Relaxed surfaces of Zr8AsGe8Te5Sb2 (P1)

Miller indices refer to the conventional cell with roughly a = 7.7 Å, b = 7.7 Å, c = 8.6 Å, alpha = 90.0°, beta = 90.0°, gamma = 90.0°. A slab's termination, or an adsorbate's site, needn't be the most stable one. Unless it was free, the lattice is the bulk crystal's, which may come from another functional.

A (001) slab (1 As, 8 Ge, 2 Sb, 5 Te and 8 Zr atoms), relaxed in RPBE with the first 8 atoms held:
24
Lattice="7.8032 0 0 -0.0112 7.8031 0 0 0 21.6743" pbc="T T F"
Ge 3.909 1.922 10.831
Ge 7.756 1.916 10.845
As 1.937 3.895 10.836
Ge 5.823 3.898 10.844
Ge 3.907 5.868 10.831
Ge 7.751 5.876 10.846
Ge 1.921 7.798 10.842
Ge 5.826 7.8 10.85
Te 5.839 1.952 7.378
Te 1.924 5.842 7.379
Sb 1.93 1.945 7.559
Sb 5.836 5.844 7.623
Zr 3.88 0 8.635
Zr 7.795 0.002 8.674
Zr 3.878 3.89 8.679
Zr 7.792 3.888 8.67
Zr 1.941 1.953 12.971
Zr 5.823 1.957 13.029
Zr 1.934 5.84 12.993
Zr 5.814 5.832 13.001
Ge 7.772 7.795 13.447
Te 3.871 3.896 14.339
Te 7.788 3.896 14.315
Te 3.852 7.797 14.318

A (001) slab with H added as an adsorbate (1 As, 8 Ge, 1 H, 2 Sb, 5 Te and 8 Zr atoms), relaxed in RPBE with the first 16 atoms held:
25
Lattice="-0.0112 7.8031 0 -7.8032 0 0 0 0 21.6743" pbc="T T F"
Te -3.932 3.896 6.086
Te -0.015 3.896 6.11
Te -3.951 7.797 6.107
Ge -0.031 7.795 6.977
Zr -1.98 1.957 7.395
Zr -5.869 5.84 7.431
Zr -1.989 5.832 7.424
Zr -5.863 1.953 7.453
Ge -3.895 1.922 9.593
Ge -0.048 1.916 9.579
As -5.866 3.895 9.588
Ge -1.98 3.898 9.58
Ge -3.896 5.868 9.593
Ge -0.052 5.876 9.579
Ge -5.882 7.798 9.583
Ge -1.977 7.8 9.574
Zr -7.794 0.018 11.745
Zr -7.789 3.87 11.741
Zr -3.952 3.863 11.742
Zr -3.943 0.023 11.775
Sb -5.878 1.941 12.93
Sb -1.975 5.836 12.874
Te -1.97 1.948 13.037
Te -5.883 5.837 13.037
H -1.956 5.825 14.597

A (001) slab with H added as an adsorbate (1 As, 8 Ge, 1 H, 2 Sb, 5 Te and 8 Zr atoms), relaxed in RPBE with the first 16 atoms held:
25
Lattice="-0.0112 7.8031 0 -7.8032 0 0 0 0 21.6743" pbc="T T F"
Te -1.964 1.952 6.128
Te -5.879 5.842 6.129
Sb -5.873 1.945 6.309
Sb -1.967 5.844 6.373
Zr -3.923 0 7.385
Zr -0.008 0.002 7.424
Zr -3.925 3.89 7.429
Zr -0.011 3.888 7.42
Ge -3.895 1.922 9.581
Ge -0.048 1.916 9.595
As -5.866 3.895 9.586
Ge -1.98 3.898 9.594
Ge -3.896 5.868 9.581
Ge -0.052 5.876 9.596
Ge -5.882 7.798 9.592
Ge -1.977 7.8 9.6
Zr -5.879 1.931 11.741
Zr -1.95 1.925 11.793
Zr -5.89 5.863 11.762
Zr -1.962 5.86 11.767
Ge -0.018 7.796 12.623
Te -0.012 3.896 13.032
Te -3.942 7.797 13.038
Te -3.927 3.896 13.062
H -7.795 7.78 14.213

A (001) slab with OH added as an adsorbate (1 As, 8 Ge, 1 H, 1 O, 2 Sb, 5 Te and 8 Zr atoms), relaxed in RPBE with the first 16 atoms held:
26
Lattice="-0.0112 7.8031 0 -7.8032 0 0 0 0 21.6743" pbc="T T F"
Te -1.964 1.952 6.128
Te -5.879 5.842 6.129
Sb -5.873 1.945 6.309
Sb -1.967 5.844 6.373
Zr -3.923 0 7.385
Zr -0.008 0.002 7.424
Zr -3.925 3.89 7.429
Zr -0.011 3.888 7.42
Ge -3.895 1.922 9.581
Ge -0.048 1.916 9.595
As -5.866 3.895 9.586
Ge -1.98 3.898 9.594
Ge -3.896 5.868 9.581
Ge -0.052 5.876 9.596
Ge -5.882 7.798 9.592
Ge -1.977 7.8 9.6
Zr -5.849 1.948 11.717
Zr -1.969 5.804 11.737
Zr -1.918 1.907 11.84
Zr -5.847 5.81 11.756
Ge -0.023 7.792 12.372
Te -7.766 3.927 13.033
Te -3.975 7.741 13.034
Te -3.92 3.885 13.104
O -0.891 0.988 13.875
H -1.516 0.417 14.361

A (001) slab with OH added as an adsorbate (1 As, 8 Ge, 1 H, 1 O, 2 Sb, 5 Te and 8 Zr atoms), relaxed in RPBE with the first 16 atoms held:
26
Lattice="-0.0112 7.8031 0 -7.8032 0 0 0 0 21.6743" pbc="T T F"
Te -1.964 1.952 6.128
Te -5.879 5.842 6.129
Sb -5.873 1.945 6.309
Sb -1.967 5.844 6.373
Zr -3.923 0 7.385
Zr -0.008 0.002 7.424
Zr -3.925 3.89 7.429
Zr -0.011 3.888 7.42
Ge -3.895 1.922 9.581
Ge -0.048 1.916 9.595
As -5.866 3.895 9.586
Ge -1.98 3.898 9.594
Ge -3.896 5.868 9.581
Ge -0.052 5.876 9.596
Ge -5.882 7.798 9.592
Ge -1.977 7.8 9.6
Zr -5.863 1.945 11.729
Zr -1.961 1.935 11.785
Zr -5.871 5.848 11.751
Zr -1.976 5.846 11.762
Ge -0.022 7.793 12.556
Te -0.005 3.892 13.03
Te -3.944 7.798 13.05
Te -3.925 3.889 13.082
O -0.245 7.797 14.427
H -7.216 7.625 14.897

A (001) slab with OH added as an adsorbate (1 As, 8 Ge, 1 H, 1 O, 2 Sb, 5 Te and 8 Zr atoms), relaxed in RPBE with the first 16 atoms held:
26
Lattice="-0.0112 7.8031 0 -7.8032 0 0 0 0 21.6743" pbc="T T F"
Te -1.964 1.952 6.128
Te -5.879 5.842 6.129
Sb -5.873 1.945 6.309
Sb -1.967 5.844 6.373
Zr -3.923 0 7.385
Zr -0.008 0.002 7.424
Zr -3.925 3.89 7.429
Zr -0.011 3.888 7.42
Ge -3.895 1.922 9.581
Ge -0.048 1.916 9.595
As -5.866 3.895 9.586
Ge -1.98 3.898 9.594
Ge -3.896 5.868 9.581
Ge -0.052 5.876 9.596
Ge -5.882 7.798 9.592
Ge -1.977 7.8 9.6
Zr -5.845 1.962 11.735
Zr -5.872 5.833 11.713
Zr -2.005 5.82 11.765
Zr -1.939 1.925 12.031
Ge -7.804 7.764 12.142
Te -7.73 4.002 13.05
Te -3.996 3.956 13.115
Te -4.074 7.699 13.053
O -1.754 1.659 14.041
H -1.978 2.31 14.722

A (001) slab with OH added as an adsorbate (1 As, 8 Ge, 1 H, 1 O, 2 Sb, 5 Te and 8 Zr atoms), relaxed in RPBE with the first 16 atoms held:
26
Lattice="-0.0112 7.8031 0 -7.8032 0 0 0 0 21.6743" pbc="T T F"
Te -1.964 1.952 6.128
Te -5.879 5.842 6.129
Sb -5.873 1.945 6.309
Sb -1.967 5.844 6.373
Zr -3.923 0 7.385
Zr -0.008 0.002 7.424
Zr -3.925 3.89 7.429
Zr -0.011 3.888 7.42
Ge -3.895 1.922 9.581
Ge -0.048 1.916 9.595
As -5.866 3.895 9.586
Ge -1.98 3.898 9.594
Ge -3.896 5.868 9.581
Ge -0.052 5.876 9.596
Ge -5.882 7.798 9.592
Ge -1.977 7.8 9.6
Zr -5.914 1.861 11.738
Zr -1.895 2.107 11.797
Zr -1.914 5.686 11.759
Zr -5.923 5.941 11.756
Ge -0.213 7.797 12.112
O -5.189 0.01 12.737
H -4.268 0.014 13.105
Te -7.734 3.902 13.107
Te -3.992 3.896 13.125
Te -2.101 7.784 14.026
